Relaxed structures from a DFT study of gaseous Mo(C6H6); name: (benzene)molybdenum

They can include metastable forms and fragments. An ion may have rearranged or come apart. Learned potentials proposed many of the starting structures.

The neutral form of Mo(C6H6) (6 C, 6 H and 1 Mo atoms, singlet), relaxed in ωB97X-D3(BJ):
13
pbc="F F F"
Mo -0.789 0.17 1.219
C 0.9 -0.987 0.543
C 1.257 0.401 0.581
C 0.437 1.371 -0.085
C -0.741 0.953 -0.789
C -1.098 -0.436 -0.827
C -0.277 -1.406 -0.161
H 1.497 -1.72 1.093
H 2.126 0.726 1.16
H 0.681 2.435 -0.013
H -1.393 1.697 -1.253
H -2.022 -0.749 -1.32
H -0.578 -2.457 -0.146

The cation of Mo(C6H6) (6 C, 6 H and 1 Mo atoms, charge +1, doublet), relaxed in ωB97X-D3(BJ):
13
pbc="F F F"
Mo -0.799 0.159 1.208
C 0.728 1.234 0.122
C -0.465 1.189 -0.662
C -1.105 -0.063 -0.92
C -0.549 -1.27 -0.393
C 0.645 -1.225 0.391
C 1.284 0.028 0.649
H 1.169 2.198 0.388
H -0.935 2.118 -0.994
H -2.061 -0.089 -1.447
H -1.082 -2.215 -0.52
H 1.022 -2.136 0.862
H 2.147 0.071 1.316

The anion of Mo(C6H6) (6 C, 6 H and 1 Mo atoms, charge -1, doublet), relaxed in ωB97X-D3(BJ):
13
pbc="F F F"
Mo -0.07 1.241 0.795
C -1.064 0.336 -0.913
C -1.35 -0.432 0.262
C -0.279 -0.902 1.089
C 1.079 -0.604 0.741
C 1.365 0.165 -0.433
C 0.294 0.635 -1.26
H -1.883 0.756 -1.504
H -2.388 -0.599 0.566
H -0.5 -1.428 2.023
H 1.892 -0.902 1.411
H 2.396 0.453 -0.659
H 0.509 1.28 -2.118
